Relaxed point defects in KBa3Sr4Ta4Ir4O24 (P-42m)

Each is one defect in a periodic cell, named by the atoms that it adds and removes. Nearby atoms may have rearranged, and its site needn't be the most stable one. Unless it was free, the lattice is the bulk crystal's, which may come from another functional.

One O vacancy (Ba6Ir8K2O47Sr8Ta8, net moment 1.1 μB), relaxed in r2SCAN:
79
Lattice="0 -8.0204 8.0114 -8.0204 0 8.0114 -16.0407 -16.0407 16.0228" pbc="T T T"
Ta -1.983 -1.983 2.001
Sr -3.946 -3.946 3.988
O -2.016 -2.016 3.987
O -2.025 -4.043 5.946
O -4.043 -2.025 5.946
O -2.048 -6.008 7.935
O -6.008 -2.048 7.935
K -7.989 -7.989 7.989
Ba -4.056 -7.981 7.991
Ba -7.981 -4.056 7.991
Ba -4.048 -4.048 7.993
O -5.988 -5.988 8.159
Ta -10.007 -10.007 10.021
Ir -6.017 -10.025 10.02
Ir -10.025 -6.017 10.02
Ta -6.039 -6.039 10.04
O -8.048 -10.042 10.094
O -3.979 -10.025 10.057
O -10.042 -8.048 10.094
O -6.001 -8.002 10.102
O -8.002 -6.001 10.102
O -10.025 -3.979 10.057
Sr -8.083 -11.971 12
O -10.037 -10.037 12.002
O -6.005 -9.953 12.009
Sr -11.971 -8.083 12
Sr -8.005 -8.005 11.998
Sr -4.026 -8.004 11.997
O -9.953 -6.005 12.009
Sr -8.004 -4.026 11.997
O -6.017 -12.032 13.783
O -12.032 -6.017 13.783
O -7.995 -10.06 13.925
O -10.06 -7.995 13.925
Ir -14.038 -14.038 14.043
O -10.004 -12.064 13.96
O -12.064 -10.004 13.96
Ir -10.025 -10.025 14.008
Ta -6.038 -10 13.97
O -6 -8.052 13.966
Ta -10 -6.038 13.97
O -8.052 -6 13.966
O -10.004 -14.033 15.947
O -14.033 -10.004 15.947
Ba -12.013 -12.013 16.011
K -8.037 -8.037 16.013
O -14.035 -14.035 16.147
O -10.032 -10.032 16.064
Ir -14.037 -18.049 18.035
Ta -14.055 -14.055 18.031
Ir -18.049 -14.037 18.035
O -16.067 -18.064 18.104
O -12 -18.048 18.072
O -18.064 -16.067 18.104
O -18.048 -12 18.072
O -14.023 -15.991 18.22
O -15.991 -14.023 18.22
O -12.088 -14.036 18.193
O -14.036 -12.088 18.193
O -14.026 -18.138 20.023
Sr -16.1 -16.1 20.007
O -18.138 -14.026 20.023
Ir -14.036 -14.036 21.624
O -14.024 -16.039 21.761
O -16.039 -14.024 21.761
O -16.017 -18.044 21.937
O -18.044 -16.017 21.937
O -14.037 -20.014 22.007
Ir -18.046 -18.046 22.017
Ta -14.058 -18.029 21.981
Ta -18.029 -14.058 21.981
O -20.014 -14.037 22.007
Ba -16.061 -20.033 24.023
Ba -20.033 -16.061 24.023
O -18.053 -18.053 24.077
O -20.077 -22.058 26.115
O -22.058 -20.077 26.115
Sr -20.074 -20.074 28.02
O -22.053 -22.053 28.085
